Relaxed structures: P6/mmm ScB2(10-11) on P21/c Sr2B2O5(001)

6 cells of ScB2(10-11) on 2 of Sr2B2O5(001), with [1-210] along [1-10]; the film is strained by +0.2% and −2.2% in the plane and +0.4% along its normal. The learned potential PET-MAD placed the film on the substrate, for up to three pairs of terminations. DFT then relaxed up to 6 Å on each side of the interface, with the rest of the substrate held and the rest of the film rigid, and the same atoms of each slab alone.

The interface (104 B, 80 O, 36 Sc and 32 Sr atoms), relaxed in r2SCAN+rVV10:
252
Lattice="5.3353 7.7226 0 -5.3353 7.7226 0 0 0 48" pbc="T T F"
O -0.68 6.994 6.512
O 4.655 6.994 6.512
O 1.507 3.147 6.795
Sr -2.236 9.078 6.775
Sr 3.099 9.078 6.775
O 1.507 10.869 6.795
O -0.9 3.324 6.97
Sr -2.421 5.225 7.027
Sr 2.914 5.225 7.027
O -0.899 11.046 6.97
B 0.358 3.571 7.359
B 0.358 11.294 7.359
B 0.14 7.442 7.482
B 0.14 15.165 7.482
O -3.841 7.328 7.603
O 1.495 7.328 7.603
O 0.604 4.434 8.511
O -0.61 8.187 8.489
O 4.725 8.187 8.489
O 0.604 12.157 8.511
O -1.557 5.241 9.344
O -1.557 12.964 9.344
B -0.204 5.141 9.462
B -0.204 12.864 9.462
B -0.39 1.266 9.633
B -0.39 8.989 9.633
Sr -2.927 7.31 10.056
Sr 2.409 7.31 10.056
O 0.816 1.459 10.203
O 0.816 9.182 10.203
O -1.542 9.448 10.195
O 3.793 9.448 10.195
Sr 2.191 3.531 10.397
Sr 2.191 11.253 10.397
O 0.537 5.647 10.489
O 0.537 13.37 10.489
O -2.16 7.284 12.414
O 3.176 7.283 12.414
Sr -0.482 1.72 12.505
Sr -0.482 9.443 12.505
O 1.132 3.505 12.737
O -1.849 3.795 12.66
O 1.132 11.227 12.737
O -1.849 11.518 12.66
Sr -0.241 5.646 12.841
Sr -0.241 13.368 12.841
B 2.296 3.959 13.277
B 2.296 11.681 13.277
B -2.916 7.825 13.409
B 2.42 7.825 13.409
O -4.263 7.733 13.547
O 1.073 7.733 13.547
O -2.116 8.59 14.332
O 3.22 8.59 14.332
O -3.22 4.722 14.463
O 2.116 4.722 14.463
O -1.073 5.579 15.248
O -1.073 13.302 15.248
B -2.42 5.487 15.386
B 2.916 5.487 15.386
B -2.296 9.354 15.518
B 3.039 9.354 15.518
Sr -5.094 7.666 15.954
Sr 0.241 7.666 15.954
O -1.132 2.085 16.058
O -3.486 9.517 16.135
O 1.849 9.517 16.135
O -1.132 9.807 16.058
Sr 0.482 3.87 16.29
Sr 0.482 11.592 16.29
O -3.176 6.029 16.381
O 2.16 6.029 16.381
O -0.508 7.639 18.315
O 4.827 7.639 18.315
Sr -2.186 9.798 18.407
Sr 3.149 9.798 18.407
O 1.536 3.86 18.639
O -0.819 4.151 18.561
O 1.536 11.583 18.639
O -0.819 11.873 18.561
Sr -2.426 6.001 18.742
Sr 2.909 6.001 18.742
B 0.372 4.314 19.178
B 0.371 12.037 19.178
B 0.248 0.458 19.311
B 0.248 8.18 19.311
O -3.74 8.088 19.448
O 1.595 8.088 19.448
O -0.552 1.223 20.233
O -0.552 8.945 20.233
O 0.552 5.078 20.364
O 0.552 12.8 20.364
O -1.595 5.935 21.149
O 3.74 5.935 21.149
B -0.248 5.843 21.287
B -0.248 13.565 21.287
B -0.371 1.986 21.419
B -0.371 9.709 21.419
Sr -2.909 8.022 21.855
Sr 2.426 8.022 21.855
O 0.819 2.15 22.036
O -1.536 2.441 21.959
O 0.819 9.872 22.036
O -1.536 10.163 21.959
Sr 2.186 4.225 22.191
Sr 2.186 11.948 22.191
O 0.508 6.384 22.282
O 0.508 14.107 22.282
O -2.066 7.943 24.127
O 3.25 8.047 24.215
Sr -0.441 2.344 24.324
Sr -0.424 10.062 24.306
O 1.117 4.179 24.375
O 1.112 11.961 24.53
Sr -0.265 6.3 24.607
Sr -0.313 14.038 24.627
O -1.859 12.079 24.696
O -1.865 4.376 24.816
B 2.203 4.584 25.085
B -2.872 8.421 25.119
B -3.124 4.64 25.234
O -4.216 8.266 25.201
O 1.129 8.312 25.337
B 2.47 8.48 25.252
O -2.115 9.167 26.087
O 1.842 5.407 26.181
O 3.238 9.184 26.266
O -3.456 5.466 26.371
O -1.276 6.307 26.898
O 3.894 6.316 27.034
O 1.437 2.571 27.216
B 2.574 6.097 27.211
B -2.598 6.304 27.186
B -2.62 9.911 27.206
B 2.714 9.892 27.417
O 1.449 10.294 27.402
Sr 0.029 0.581 27.721
Sr 0.057 4.43 27.675
Sr -0.014 8.268 27.701
Sr -0.07 12.075 27.706
O -3.21 7.039 28.149
O -1.629 10.166 28.13
O 1.733 6.425 28.239
O 3.646 10.024 28.446
Sc -3.273 7.431 30.311
Sc -1.561 10.116 30.326
B 1.368 2.157 30.439
B -1.173 5.946 30.406
Sc 1.225 6.245 30.366
Sc 2.939 8.852 30.441
B 3.232 4.725 30.465
B 4.965 7.281 30.466
B 0.526 8.608 30.466
B 2.161 11.274 30.55
Sc -0.654 3.57 30.627
Sc 0.247 12.68 30.747
B 0.078 1.168 30.949
B 1.819 3.781 30.913
B -0.802 7.613 30.93
B 0.903 10.232 30.942
B -2.583 5.064 30.96
B 3.634 6.344 31.027
B -0.875 1.852 32.391
B 0.916 4.447 32.382
B -3.514 5.737 32.423
B 2.683 7.017 32.397
B -1.75 8.286 32.365
B 0.006 10.874 32.421
Sc -1.056 5.881 32.78
Sc 0.713 8.442 32.786
Sc -3.719 9.724 32.773
Sc 2.499 11.003 32.815
Sc -1.973 12.306 32.813
Sc -0.169 14.891 32.806
B -0.396 3.459 33.113
B 1.381 6.033 33.113
B -3.054 7.321 33.107
B 3.146 8.608 33.105
B -1.289 9.882 33.104
B 0.491 12.468 33.15
B -1.286 4.097 34.561
B 0.492 6.669 34.562
B -3.952 7.962 34.56
B 2.264 9.246 34.563
B -2.18 10.526 34.556
B -0.395 13.107 34.576
Sc -0.611 1.68 34.897
Sc 1.166 4.253 34.897
Sc -3.275 5.546 34.907
Sc 2.942 6.832 34.901
Sc -1.502 8.116 34.898
Sc 0.273 10.686 34.906
B -0.834 5.699 35.283
B 0.944 8.274 35.283
B -3.502 9.561 35.283
B 2.723 10.848 35.283
B -1.724 12.135 35.283
B 0.055 14.709 35.283
B 0.949 2.478 36.725
B 2.727 5.052 36.725
B -1.719 6.339 36.725
B 4.506 7.627 36.725
B 0.06 8.914 36.725
B 1.838 11.488 36.725
Sc -1.043 3.916 37.081
Sc 0.735 6.49 37.081
Sc -3.711 7.777 37.081
Sc 2.514 9.064 37.081
Sc -1.933 10.351 37.081
Sc -0.154 12.926 37.081
B -0.377 1.507 37.433
B 1.402 4.081 37.433
B -3.044 5.368 37.433
B 3.18 6.655 37.433
B -1.266 7.942 37.433
B 0.512 10.516 37.433
B -1.248 2.134 38.895
B 0.53 4.708 38.895
B -3.916 5.995 38.895
B 2.309 7.282 38.895
B -2.137 8.569 38.895
B -0.359 11.143 38.895
Sc 1.202 2.292 39.183
Sc 2.981 4.866 39.183
Sc -1.465 6.153 39.183
Sc 4.759 7.44 39.183
Sc 0.313 8.727 39.183
Sc 2.092 11.301 39.183
B -0.779 3.725 39.605
B 0.999 6.3 39.605
B -3.447 7.587 39.605
B 2.778 8.874 39.605
B -1.669 10.161 39.605
B 0.11 12.735 39.605
B -1.715 4.403 41.074
B 0.063 6.977 41.074
B -4.383 8.264 41.074
B 1.842 9.552 41.074
B -2.604 10.839 41.074
B -0.826 13.413 41.074
Sc -1.03 1.962 41.456
B 1.379 2.158 41.541
Sc 0.749 4.537 41.456
B 3.158 4.732 41.541
Sc -3.697 5.824 41.456
B -1.288 6.019 41.541
Sc 2.527 7.111 41.456
B 4.936 7.306 41.541
Sc -1.919 8.398 41.456
B 0.49 8.593 41.541
Sc -0.14 10.972 41.456
B 2.269 11.167 41.541

The strained slab of P6/mmm ScB2(10-11) alone (72 B and 36 Sc atoms), relaxed in r2SCAN+rVV10:
108
Lattice="5.3353 7.7226 0 -5.3353 7.7226 0 0 0 25.6" pbc="T T F"
Sc -0.569 3.573 7.323
B -1.202 5.95 7.266
Sc 1.21 6.147 7.323
Sc -3.236 7.434 7.323
B 0.577 8.524 7.266
Sc 2.988 8.722 7.323
B -3.869 9.811 7.266
Sc -1.458 10.008 7.323
B 2.356 11.098 7.266
B -2.091 12.385 7.266
Sc 0.32 12.583 7.323
B -0.312 14.959 7.266
B 0.119 1.132 7.754
B 1.897 3.706 7.755
B -2.549 4.993 7.755
B 3.676 6.28 7.754
B -0.77 7.567 7.754
B 1.008 10.142 7.754
B -0.828 1.814 9.193
B 0.95 4.389 9.193
B -3.496 5.676 9.193
B 2.729 6.963 9.193
B -1.717 8.25 9.193
B 0.061 10.824 9.193
Sc -1.023 5.816 9.599
Sc 0.755 8.39 9.599
Sc -3.691 9.677 9.599
Sc 2.534 10.964 9.599
Sc -1.912 12.251 9.599
Sc -0.134 14.825 9.599
B -0.359 3.404 9.907
B 1.42 5.979 9.907
B -3.026 7.266 9.907
B 3.198 8.553 9.907
B -1.248 9.84 9.907
B 0.53 12.414 9.907
B -1.247 4.042 11.362
B 0.532 6.616 11.362
B -3.915 7.904 11.362
B 2.31 9.191 11.362
B -2.136 10.478 11.362
B -0.358 13.052 11.362
Sc -0.572 1.626 11.698
Sc 1.206 4.2 11.698
Sc -3.24 5.487 11.698
Sc 2.985 6.774 11.698
Sc -1.461 8.061 11.698
Sc 0.317 10.635 11.698
B -0.793 5.644 12.08
B 0.986 8.219 12.08
B -3.46 9.506 12.08
B 2.764 10.793 12.08
B -1.682 12.08 12.08
B 0.097 14.654 12.08
B 0.991 2.423 13.522
B 2.769 4.997 13.522
B -1.677 6.284 13.522
B 4.548 7.571 13.522
B 0.101 8.859 13.522
B 1.88 11.433 13.522
Sc -1.002 3.861 13.879
Sc 0.777 6.435 13.879
Sc -3.669 7.722 13.879
Sc 2.555 9.009 13.879
Sc -1.891 10.296 13.879
Sc -0.112 12.871 13.879
B -0.335 1.452 14.231
B 1.443 4.026 14.231
B -3.003 5.313 14.231
B 3.222 6.6 14.231
B -1.224 7.887 14.231
B 0.554 10.461 14.231
B -1.206 2.079 15.693
B 0.572 4.653 15.693
B -3.874 5.94 15.693
B 2.351 7.227 15.693
B -2.095 8.514 15.693
B -0.317 11.088 15.693
Sc 1.244 2.237 15.981
Sc 3.022 4.811 15.981
Sc -1.424 6.098 15.981
Sc 4.801 7.385 15.981
Sc 0.355 8.672 15.981
Sc 2.133 11.246 15.981
B -0.738 3.67 16.402
B 1.041 6.245 16.402
B -3.405 7.532 16.402
B 2.819 8.819 16.402
B -1.627 10.106 16.402
B 0.152 12.68 16.402
B -1.674 4.348 17.872
B 0.105 6.922 17.872
B -4.341 8.21 17.872
B 1.883 9.497 17.872
B -2.563 10.784 17.872
B -0.784 13.358 17.872
Sc -0.988 1.907 18.254
B 1.421 2.103 18.339
Sc 0.79 4.481 18.254
B 3.2 4.677 18.339
Sc -3.656 5.769 18.254
B -1.247 5.964 18.339
Sc 2.569 7.056 18.254
B 4.978 7.251 18.339
Sc -1.877 8.343 18.254
B 0.532 8.538 18.339
Sc -0.099 10.917 18.254
B 2.31 11.112 18.339
